Relaxed structures from a DFT study of interstitial C at the metastable form of the coincidence interface of C54 TiSi2(001) with N-terminated TiN(111)

They can include metastable forms and reference structures, such as a clean host or a free molecule. Learned potentials proposed many of the starting structures, and made any amorphous part.

A slab (CN76Si80Ti97, net moment 1.1 μB), relaxed in r2SCAN with the first 59 atoms held:
254
Lattice="11.873 4.1324 0 2.3153 12.3972 0 0 0 33.23" pbc="T T F"
Ti 6.681 12.847 12.448
Ti 1.513 0.639 12.522
Ti 5.979 2.877 12.541
Ti 7.616 5.262 12.514
Ti 4.733 5.464 12.549
Ti 12.098 7.407 12.549
Ti 9.21 7.651 12.517
Ti 6.356 7.856 12.505
Ti 3.435 8.077 12.505
Ti 7.928 10.238 12.548
Ti 5.11 10.427 12.481
Ti 3.102 3.053 12.57
Ti 10.534 5.026 12.566
Ti 1.791 5.681 12.616
Ti 10.799 10.035 12.579
Ti 2.23 10.663 12.608
Ti 12.423 12.433 12.615
Ti 9.538 12.677 12.582
Ti 11.206 15.053 12.567
N 4.486 2.087 13.59
N 1.609 2.26 13.645
N 10.602 6.675 13.614
N 7.726 6.929 13.596
N 1.984 7.333 13.628
N 6.113 4.529 13.705
N 6.452 9.472 13.668
N 5.291 12.108 13.702
N 9.004 4.4 13.827
N 9.258 9.31 13.815
N 3.703 9.65 13.781
N 10.833 11.763 13.75
N 7.948 11.984 13.769
N 2.391 12.278 13.806
N 9.711 14.342 13.759
N 12.093 9.033 13.856
N 12.606 14.183 13.867
N 3.217 4.712 14.22
N 4.814 7.095 14.188
Si 4.128 8.533 15.147
Ti 4.155 11.219 15.131
Si 6.618 12.36 15.052
Ti 9.077 11.016 15.167
Si 8.97 5.514 15.3
Ti 6.744 7.011 15.324
Ti 11.276 15.274 15.314
Si 1.839 1.852 15.378
Ti 4.311 2.91 15.352
Si 6.627 4.293 15.409
Si 4.253 5.746 15.351
Ti 11.431 7.12 15.373
Si 9.136 8.355 15.383
Si 6.536 9.832 15.397
Si 11.361 12.067 15.446
Si 13.204 13.62 15.448
Si 9.004 14.188 15.393
Si 11.645 4.557 15.455
Ti 1.834 7.019 15.526
Si 11.561 9.672 15.485
Si 1.997 4.238 15.583
N 4.492 2.131 6.512
N 1.606 2.35 6.52
N 8.991 4.295 6.523
N 6.107 4.515 6.523
N 3.222 4.738 6.53
N 10.604 6.695 6.522
N 7.722 6.906 6.512
N 4.834 7.121 6.518
N 1.954 7.342 6.543
N 12.217 9.093 6.538
N 9.342 9.304 6.518
N 6.456 9.517 6.503
N 3.566 9.732 6.517
N 10.96 11.694 6.539
N 8.079 11.915 6.509
N 5.188 12.133 6.5
N 2.306 12.348 6.519
N 12.568 14.083 6.536
N 9.697 14.304 6.526
Ti 2.987 1.401 7.331
Ti 11.981 5.747 7.349
Ti 9.1 5.964 7.343
Ti 6.218 6.186 7.342
Ti 7.836 8.576 7.332
Ti 4.951 8.792 7.333
Ti 9.45 10.969 7.347
Ti 6.569 11.188 7.318
Ti 3.688 11.401 7.332
Ti 8.185 13.583 7.337
Ti 7.483 3.575 7.351
Ti 4.6 3.794 7.351
Ti 1.721 4.011 7.361
Ti 3.334 6.402 7.363
Ti 10.717 8.356 7.354
Ti 2.071 9.008 7.37
Ti 12.329 10.752 7.383
Ti 11.067 13.358 7.368
Ti 12.682 15.75 7.355
N 1.493 0.676 8.874
N 5.998 2.849 8.875
N 3.105 3.077 8.881
N 10.494 5.024 8.887
N 7.62 5.236 8.879
N 4.72 5.457 8.894
N 1.838 5.677 8.906
N 12.101 7.426 8.886
N 9.222 7.636 8.881
N 6.335 7.842 8.867
N 3.453 8.063 8.886
N 10.834 10.031 8.911
N 7.962 10.245 8.867
N 5.07 10.464 8.858
N 2.19 10.673 8.89
N 12.447 12.419 8.912
N 9.579 12.639 8.892
N 6.693 12.863 8.865
N 11.199 15.027 8.9
Ti 4.495 2.157 10.019
Ti 1.605 2.348 10.043
Ti 9 4.295 10.035
Ti 10.61 6.686 10.038
Ti 7.711 6.892 10.024
Ti 4.83 7.116 10.024
Ti 9.339 9.3 10.031
Ti 6.451 9.513 10.016
Ti 3.571 9.724 10.035
Ti 8.079 11.911 10.008
Ti 5.183 12.124 9.986
Ti 9.697 14.315 10.036
Ti 6.108 4.52 10.07
Ti 3.227 4.74 10.069
Ti 1.956 7.326 10.096
Ti 12.222 9.088 10.064
Ti 10.96 11.697 10.091
Ti 2.311 12.333 10.059
Ti 12.584 14.076 10.069
N 6.578 11.177 11.228
N 2.993 1.411 11.26
N 7.504 3.575 11.299
N 4.599 3.806 11.309
N 1.727 4.014 11.32
N 12.001 5.738 11.29
N 9.12 5.966 11.294
N 6.207 6.178 11.291
N 3.331 6.391 11.328
N 10.719 8.375 11.299
N 7.827 8.576 11.268
N 4.96 8.772 11.255
N 2.069 9.005 11.328
N 9.433 10.984 11.323
N 3.706 11.385 11.295
N 11.064 13.375 11.333
N 8.193 13.594 11.264
N 12.706 15.745 11.328
N 12.322 10.753 11.353
Ti 3.025 9.067 17.392
Ti 7.817 9.073 17.433
Si 7.789 11.806 17.403
Ti 10.168 13.201 17.422
Ti 5.479 13.254 17.375
Si 7.795 3.547 17.537
Ti 5.463 4.998 17.485
Ti 10.217 4.961 17.47
Si 5.428 7.72 17.495
Si 10.204 10.423 17.524
Si 5.449 10.571 17.472
Si 3.006 11.79 17.474
Si 12.571 14.682 17.523
Si 0.789 2.272 17.628
Si 5.503 2.256 17.563
Si 3.118 3.592 17.599
Si 3.149 6.337 17.568
Si 7.914 6.385 17.556
Si 10.187 7.66 17.586
Ti 12.631 9.086 17.65
Si 12.511 11.76 17.689
Si 5.425 3.57 19.649
Si 3.034 7.729 19.643
Si 7.815 7.705 19.645
Ti 5.445 9.113 19.608
Si 3.109 10.475 19.607
Si 7.87 10.488 19.575
Si 10.171 11.808 19.602
Si 5.389 11.852 19.58
Ti 7.787 13.21 19.602
Si 10.213 14.597 19.624
Ti 0.719 0.797 19.666
Si 3.122 2.193 19.655
Si 10.168 3.591 19.652
Ti 3.101 4.977 19.71
Ti 7.835 4.954 19.664
Si 10.253 6.343 19.683
Si 5.508 6.38 19.651
Ti 10.223 9.078 19.694
Ti 12.568 13.247 19.668
Si 0.7 3.545 19.755
Si 12.615 10.484 19.752
Si 4.205 9.771 21.742
Ti 6.628 11.143 21.702
Si 9.016 12.546 21.686
Ti 13.75 15.294 21.742
Si 4.314 1.521 21.796
Ti 6.675 2.901 21.755
Si 4.306 4.264 21.848
Si 9.077 4.309 21.771
Si 6.602 5.616 21.792
Si 11.396 5.637 21.833
Si 1.876 5.675 21.835
Ti 4.244 7.017 21.781
Ti 9.034 7.061 21.821
Si 6.668 8.419 21.771
Si 8.961 9.728 21.778
Ti 11.362 11.168 21.814
Si 4.31 12.529 21.762
Si 11.343 13.871 21.792
Ti 1.93 2.88 21.863
Si 1.902 8.432 21.854
Si 11.396 8.451 21.902
Si 4.405 8.408 23.849
Ti 8.956 11.171 23.815
Si 6.635 12.463 23.785
Si 9.163 13.802 23.774
Si 11.466 4.263 23.911
Si 1.747 4.397 23.926
Si 4.366 5.653 23.889
Si 9.064 5.693 23.916
Ti 6.63 6.986 23.938
Si 6.603 9.75 23.922
Ti 4.267 11.143 23.928
Si 13.559 14.008 23.921
Ti 11.354 15.32 23.902
Si 1.902 1.325 23.987
Ti 4.175 2.925 24.039
Si 6.679 4.18 24.002
Ti 11.446 7.007 24.007
Ti 1.919 7.057 24.036
Si 11.506 9.794 24.004
Si 11.356 12.478 24.007
Si 8.774 8.524 24.096
C 8.08 12.833 25.12
Si 3.148 9.308 25.721
Si 3.008 5.25 25.839
Si 10.055 9.589 25.815
Si 1.811 2.841 25.871
Ti 10.348 5.109 25.947
Si 9.845 12.139 25.946
Ti 5.876 13.219 25.939
Si 8.164 6.398 26.003
Ti 11.911 13.947 25.996
Ti 6.26 2.28 26.07
Ti 5.661 5.207 26.067
Si 5.185 7.809 26.115
Si 5.507 10.362 26.056
Si 8.135 3.896 26.242
Si 4.095 3.216 26.773

A slab (N76Si80Ti97, net moment 2.1 μB), relaxed in r2SCAN with the first 59 atoms held:
253
Lattice="11.873 4.1324 0 2.3153 12.3972 0 0 0 33.23" pbc="T T F"
Ti 6.681 12.847 12.448
Ti 1.513 0.639 12.522
Ti 5.979 2.877 12.541
Ti 7.616 5.262 12.514
Ti 4.733 5.464 12.549
Ti 12.098 7.407 12.549
Ti 9.21 7.651 12.517
Ti 6.356 7.856 12.505
Ti 3.435 8.077 12.505
Ti 7.928 10.238 12.548
Ti 5.11 10.427 12.481
Ti 3.102 3.053 12.57
Ti 10.534 5.026 12.566
Ti 1.791 5.681 12.616
Ti 10.799 10.035 12.579
Ti 2.23 10.663 12.608
Ti 12.423 12.433 12.615
Ti 9.538 12.677 12.582
Ti 11.206 15.053 12.567
N 4.486 2.087 13.59
N 1.609 2.26 13.645
N 10.602 6.675 13.614
N 7.726 6.929 13.596
N 1.984 7.333 13.628
N 6.113 4.529 13.705
N 6.452 9.472 13.668
N 5.291 12.108 13.702
N 9.004 4.4 13.827
N 9.258 9.31 13.815
N 3.703 9.65 13.781
N 10.833 11.763 13.75
N 7.948 11.984 13.769
N 2.391 12.278 13.806
N 9.711 14.342 13.759
N 12.093 9.033 13.856
N 12.606 14.183 13.867
N 3.217 4.712 14.22
N 4.814 7.095 14.188
Si 4.128 8.533 15.147
Ti 4.155 11.219 15.131
Si 6.618 12.36 15.052
Ti 9.077 11.016 15.167
Si 8.97 5.514 15.3
Ti 6.744 7.011 15.324
Ti 11.276 15.274 15.314
Si 1.839 1.852 15.378
Ti 4.311 2.91 15.352
Si 6.627 4.293 15.409
Si 4.253 5.746 15.351
Ti 11.431 7.12 15.373
Si 9.136 8.355 15.383
Si 6.536 9.832 15.397
Si 11.361 12.067 15.446
Si 13.204 13.62 15.448
Si 9.004 14.188 15.393
Si 11.645 4.557 15.455
Ti 1.834 7.019 15.526
Si 11.561 9.672 15.485
Si 1.997 4.238 15.583
N 4.492 2.131 6.512
N 1.606 2.35 6.52
N 8.991 4.295 6.523
N 6.107 4.516 6.523
N 3.222 4.738 6.53
N 10.604 6.695 6.522
N 7.722 6.906 6.512
N 4.834 7.121 6.518
N 1.954 7.342 6.543
N 12.217 9.093 6.538
N 9.342 9.304 6.518
N 6.455 9.517 6.503
N 3.566 9.732 6.517
N 10.96 11.694 6.539
N 8.079 11.915 6.509
N 5.188 12.133 6.5
N 2.306 12.348 6.519
N 12.568 14.083 6.536
N 9.697 14.304 6.526
Ti 2.987 1.401 7.331
Ti 11.981 5.747 7.349
Ti 9.1 5.964 7.343
Ti 6.218 6.186 7.342
Ti 7.836 8.576 7.332
Ti 4.951 8.792 7.333
Ti 9.45 10.969 7.347
Ti 6.569 11.188 7.317
Ti 3.688 11.401 7.332
Ti 8.185 13.583 7.337
Ti 7.483 3.576 7.351
Ti 4.6 3.794 7.351
Ti 1.721 4.011 7.361
Ti 3.334 6.402 7.363
Ti 10.717 8.356 7.354
Ti 2.071 9.008 7.37
Ti 12.329 10.752 7.383
Ti 11.067 13.358 7.368
Ti 12.682 15.75 7.355
N 1.493 0.676 8.874
N 5.998 2.849 8.875
N 3.106 3.077 8.881
N 10.494 5.024 8.886
N 7.62 5.236 8.879
N 4.72 5.457 8.894
N 1.838 5.677 8.906
N 12.101 7.426 8.885
N 9.222 7.637 8.881
N 6.335 7.842 8.867
N 3.452 8.063 8.886
N 10.834 10.031 8.91
N 7.962 10.245 8.867
N 5.069 10.464 8.858
N 2.19 10.673 8.89
N 12.447 12.419 8.912
N 9.579 12.639 8.891
N 6.692 12.863 8.865
N 11.199 15.027 8.9
Ti 4.495 2.157 10.019
Ti 1.605 2.348 10.043
Ti 9 4.295 10.035
Ti 10.61 6.686 10.037
Ti 7.711 6.892 10.023
Ti 4.83 7.115 10.024
Ti 9.338 9.3 10.03
Ti 6.451 9.513 10.017
Ti 3.571 9.724 10.035
Ti 8.079 11.912 10.008
Ti 5.183 12.124 9.986
Ti 9.697 14.315 10.037
Ti 6.108 4.52 10.07
Ti 3.227 4.74 10.069
Ti 1.956 7.326 10.095
Ti 12.222 9.088 10.064
Ti 10.96 11.697 10.091
Ti 2.311 12.333 10.059
Ti 12.584 14.077 10.069
N 6.578 11.177 11.229
N 2.993 1.411 11.26
N 7.504 3.576 11.299
N 4.599 3.806 11.309
N 1.727 4.014 11.32
N 12.001 5.738 11.29
N 9.12 5.966 11.294
N 6.207 6.178 11.291
N 3.331 6.391 11.327
N 10.719 8.375 11.298
N 7.827 8.576 11.267
N 4.96 8.772 11.256
N 2.068 9.005 11.328
N 9.433 10.983 11.322
N 3.706 11.385 11.295
N 11.063 13.375 11.332
N 8.193 13.595 11.264
N 12.706 15.745 11.328
N 12.322 10.753 11.353
Ti 3.027 9.07 17.388
Si 7.784 11.796 17.422
Ti 5.479 13.245 17.372
Ti 10.165 13.198 17.427
Si 7.796 3.553 17.533
Ti 5.465 4.998 17.483
Ti 10.217 4.966 17.472
Si 5.428 7.722 17.501
Ti 7.816 9.075 17.454
Si 10.209 10.428 17.541
Si 5.456 10.567 17.48
Si 3.006 11.787 17.474
Si 12.576 14.684 17.522
Si 5.503 2.239 17.565
Si 0.785 2.269 17.613
Si 3.122 3.592 17.587
Si 3.154 6.341 17.56
Si 7.917 6.389 17.559
Si 10.185 7.671 17.597
Ti 12.633 9.094 17.637
Si 12.511 11.771 17.682
Si 3.132 2.179 19.618
Si 5.441 3.567 19.641
Si 5.517 6.384 19.648
Si 3.044 7.733 19.64
Ti 5.455 9.111 19.625
Si 3.127 10.477 19.609
Si 7.861 10.497 19.625
Si 5.411 11.837 19.598
Si 10.132 11.815 19.633
Ti 7.801 13.203 19.628
Si 10.222 14.6 19.614
Ti 0.724 0.802 19.655
Si 0.674 3.557 19.711
Si 10.176 3.592 19.651
Ti 3.106 4.976 19.687
Ti 7.84 4.956 19.665
Si 10.242 6.348 19.689
Si 7.82 7.694 19.677
Ti 10.207 9.092 19.722
Si 12.603 10.492 19.727
Ti 12.573 13.248 19.669
Ti 1.93 2.894 21.749
Ti 6.689 2.888 21.748
Ti 13.749 15.27 21.743
Si 4.274 1.534 21.776
Si 4.313 4.238 21.791
Si 9.072 4.308 21.775
Si 6.638 5.64 21.816
Si 11.417 5.637 21.831
Si 1.885 5.706 21.787
Ti 4.268 7.033 21.778
Si 1.929 8.428 21.842
Si 6.674 8.401 21.798
Si 4.216 9.779 21.77
Ti 6.625 11.158 21.795
Ti 11.364 11.17 21.798
Si 4.301 12.499 21.752
Si 9.015 12.568 21.803
Si 11.32 13.849 21.777
Ti 9.055 7.046 21.871
Si 11.421 8.455 21.887
Si 8.966 9.761 21.866
Si 1.87 1.472 23.778
Si 6.556 4.198 23.839
Si 1.784 4.369 23.799
Si 11.584 4.252 23.906
Si 4.322 5.611 23.852
Si 4.47 8.449 23.877
Si 11.569 9.824 23.948
Si 6.611 12.671 23.92
Si 8.984 13.942 23.914
Si 13.588 14.013 23.932
Ti 11.366 15.29 23.857
Ti 4.17 2.914 24.046
Si 9.298 5.608 23.97
Ti 6.601 6.944 24.035
Ti 1.994 7.049 24.034
Ti 11.467 7.064 24.047
Si 8.834 8.5 24.026
Si 6.624 9.677 23.974
Ti 4.319 11.098 24.011
Ti 8.872 11.203 24.02
Si 11.35 12.48 23.962
Si 1.638 3.038 25.833
Si 2.922 5.118 25.82
Si 7.905 5.095 25.757
Si 3.053 9.16 25.776
Si 10.238 9.284 25.777
Si 6.591 11.215 25.819
Ti 10.178 3.922 25.919
Si 4.45 7.084 25.898
Ti 5.458 4.669 26.038
Ti 5.056 13.168 25.965
Si 10.285 11.737 26.055
Ti 7.94 13.415 26.092
Ti 12.27 13.45 26.079
Si 9.998 15.062 26.086
Si 3.919 2.827 26.773

A slab (CN76Si80Ti97), relaxed in r2SCAN with the first 59 atoms held:
254
Lattice="11.873 4.1324 0 2.3153 12.3972 0 0 0 33.23" pbc="T T F"
Ti 6.681 12.847 12.448
Ti 1.513 0.639 12.522
Ti 5.979 2.877 12.541
Ti 7.616 5.262 12.514
Ti 4.733 5.464 12.549
Ti 12.098 7.407 12.549
Ti 9.21 7.651 12.517
Ti 6.356 7.856 12.505
Ti 3.435 8.077 12.505
Ti 7.928 10.238 12.548
Ti 5.11 10.427 12.481
Ti 3.102 3.053 12.57
Ti 10.534 5.026 12.566
Ti 1.791 5.681 12.616
Ti 10.799 10.035 12.579
Ti 2.23 10.663 12.608
Ti 12.423 12.433 12.615
Ti 9.538 12.677 12.582
Ti 11.206 15.053 12.567
N 4.486 2.087 13.59
N 1.609 2.26 13.645
N 10.602 6.675 13.614
N 7.726 6.929 13.596
N 1.984 7.333 13.628
N 6.113 4.529 13.705
N 6.452 9.472 13.668
N 5.291 12.108 13.702
N 9.004 4.4 13.827
N 9.258 9.31 13.815
N 3.703 9.65 13.781
N 10.833 11.763 13.75
N 7.948 11.984 13.769
N 2.391 12.278 13.806
N 9.711 14.342 13.759
N 12.093 9.033 13.856
N 12.606 14.183 13.867
N 3.217 4.712 14.22
N 4.814 7.095 14.188
Si 4.128 8.533 15.147
Ti 4.155 11.219 15.131
Si 6.618 12.36 15.052
Ti 9.077 11.016 15.167
Si 8.97 5.514 15.3
Ti 6.744 7.011 15.324
Ti 11.276 15.274 15.314
Si 1.839 1.852 15.378
Ti 4.311 2.91 15.352
Si 6.627 4.293 15.409
Si 4.253 5.746 15.351
Ti 11.431 7.12 15.373
Si 9.136 8.355 15.383
Si 6.536 9.832 15.397
Si 11.361 12.067 15.446
Si 13.204 13.62 15.448
Si 9.004 14.188 15.393
Si 11.645 4.557 15.455
Ti 1.834 7.019 15.526
Si 11.561 9.672 15.485
Si 1.997 4.238 15.583
N 4.492 2.131 6.512
N 1.606 2.35 6.52
N 8.991 4.295 6.523
N 6.107 4.516 6.523
N 3.222 4.738 6.53
N 10.604 6.695 6.522
N 7.722 6.906 6.512
N 4.834 7.121 6.518
N 1.954 7.342 6.543
N 12.217 9.093 6.538
N 9.342 9.304 6.518
N 6.456 9.517 6.503
N 3.566 9.732 6.517
N 10.96 11.694 6.539
N 8.079 11.915 6.509
N 5.188 12.133 6.5
N 2.306 12.348 6.519
N 12.568 14.083 6.536
N 9.697 14.304 6.526
Ti 2.987 1.401 7.331
Ti 11.981 5.747 7.349
Ti 9.1 5.964 7.343
Ti 6.218 6.186 7.342
Ti 7.836 8.576 7.332
Ti 4.951 8.792 7.333
Ti 9.45 10.969 7.347
Ti 6.569 11.188 7.317
Ti 3.688 11.401 7.332
Ti 8.185 13.583 7.337
Ti 7.484 3.576 7.351
Ti 4.6 3.794 7.351
Ti 1.721 4.011 7.361
Ti 3.334 6.402 7.363
Ti 10.717 8.356 7.354
Ti 2.071 9.008 7.37
Ti 12.329 10.752 7.383
Ti 11.067 13.358 7.368
Ti 12.682 15.75 7.355
N 1.493 0.676 8.874
N 5.998 2.849 8.875
N 3.106 3.077 8.881
N 10.494 5.024 8.886
N 7.621 5.236 8.879
N 4.721 5.457 8.894
N 1.838 5.677 8.906
N 12.101 7.426 8.886
N 9.222 7.636 8.881
N 6.335 7.842 8.867
N 3.453 8.063 8.886
N 10.834 10.031 8.91
N 7.962 10.245 8.867
N 5.07 10.464 8.858
N 2.19 10.673 8.89
N 12.447 12.419 8.912
N 9.579 12.639 8.891
N 6.693 12.863 8.865
N 11.199 15.027 8.9
Ti 4.495 2.157 10.019
Ti 1.605 2.348 10.043
Ti 9 4.295 10.035
Ti 10.61 6.686 10.037
Ti 7.711 6.892 10.023
Ti 4.83 7.115 10.024
Ti 9.339 9.3 10.03
Ti 6.451 9.513 10.016
Ti 3.571 9.724 10.036
Ti 8.079 11.912 10.008
Ti 5.183 12.124 9.986
Ti 9.697 14.315 10.037
Ti 6.108 4.52 10.07
Ti 3.227 4.74 10.069
Ti 1.956 7.326 10.096
Ti 12.222 9.088 10.064
Ti 10.96 11.698 10.091
Ti 2.311 12.333 10.059
Ti 12.584 14.076 10.069
N 6.578 11.176 11.229
N 2.993 1.41 11.26
N 7.504 3.576 11.299
N 4.599 3.806 11.309
N 1.727 4.014 11.32
N 12.001 5.738 11.29
N 9.12 5.966 11.294
N 6.207 6.177 11.291
N 3.331 6.391 11.327
N 10.719 8.376 11.299
N 7.827 8.576 11.267
N 4.96 8.772 11.256
N 2.069 9.005 11.328
N 9.433 10.984 11.323
N 3.706 11.385 11.295
N 11.064 13.375 11.332
N 8.193 13.595 11.264
N 12.707 15.745 11.328
N 12.322 10.753 11.353
Ti 3.024 9.061 17.384
Ti 7.816 9.075 17.432
Si 7.787 11.812 17.415
Ti 5.476 13.246 17.367
Ti 10.167 13.204 17.44
Ti 5.463 4.989 17.494
Ti 10.212 4.954 17.46
Si 5.427 7.714 17.496
Si 10.205 10.437 17.528
Si 5.452 10.572 17.473
Si 3.002 11.777 17.46
Si 12.57 14.67 17.529
Si 5.503 2.247 17.581
Si 0.783 2.273 17.603
Si 7.79 3.541 17.555
Si 3.122 3.592 17.594
Si 3.152 6.334 17.565
Si 7.911 6.373 17.555
Si 10.185 7.668 17.571
Ti 12.632 9.093 17.64
Si 12.512 11.765 17.698
Ti 0.726 0.796 19.623
Si 3.133 2.174 19.617
Si 10.154 3.591 19.646
Si 10.232 6.337 19.64
Si 3.045 7.722 19.637
Si 7.808 7.706 19.632
Ti 5.447 9.113 19.603
Si 3.113 10.473 19.587
Si 7.85 10.494 19.588
Si 5.389 11.85 19.588
Si 10.162 11.815 19.628
Ti 7.805 13.2 19.642
Si 0.693 3.552 19.71
Si 5.456 3.562 19.683
Ti 3.11 4.97 19.706
Ti 7.829 4.954 19.685
Si 5.511 6.38 19.663
Ti 10.219 9.087 19.679
Ti 12.56 13.243 19.695
Si 10.21 14.594 19.673
Si 12.634 10.477 19.756
Si 11.39 5.66 21.738
Si 4.217 9.804 21.734
Ti 6.606 11.151 21.743
Ti 13.742 15.272 21.71
Si 4.259 1.513 21.782
Ti 1.925 2.848 21.762
Ti 6.694 2.902 21.845
Si 4.316 4.22 21.819
Si 9.07 4.278 21.808
Ti 4.261 7.036 21.786
Ti 9.031 7.033 21.774
Si 1.935 8.402 21.838
Si 6.676 8.407 21.754
Si 11.399 8.446 21.837
Si 8.951 9.766 21.767
Ti 11.362 11.141 21.812
Si 9.046 12.528 21.779
Si 4.274 12.555 21.76
Si 1.909 5.629 21.864
Si 6.603 5.614 21.857
Si 11.341 13.854 21.862
Si 11.459 4.285 23.739
Si 4.346 5.61 23.841
Si 4.458 8.534 23.842
Si 1.76 4.15 23.851
Si 9.049 5.61 23.947
Ti 11.291 7.069 23.931
Si 8.797 8.459 23.877
Si 6.61 9.725 23.928
Ti 8.952 11.103 23.949
Ti 4.301 11.178 23.946
Si 6.624 12.587 23.911
Si 8.79 13.756 23.879
Si 13.655 13.966 23.861
Si 1.811 1.496 23.959
Ti 4.287 2.88 24.043
Ti 6.612 7.039 24.006
Si 11.658 9.75 23.986
Si 11.612 12.384 23.989
Ti 11.405 15.294 23.991
Ti 2.079 7.023 24.089
Si 6.847 4.453 24.153
C 3.367 5.999 25.521
Si 10.073 9.299 25.673
Si 10.041 12.72 25.652
Si 3.197 9.585 25.773
Si 6.656 11.136 25.808
Ti 10.856 5.115 25.923
Si 9.195 7.077 25.921
Si 1.01 2.587 26.048
Ti 6.837 2.681 25.983
Si 2.788 4.219 25.953
Si 4.428 7.502 26.009
Ti 5.318 13.219 26.036
Ti 5.247 5.054 26.05
Ti 12.404 13.713 26.057
Si 9.042 3.544 26.611
Si 4.43 2.806 26.797
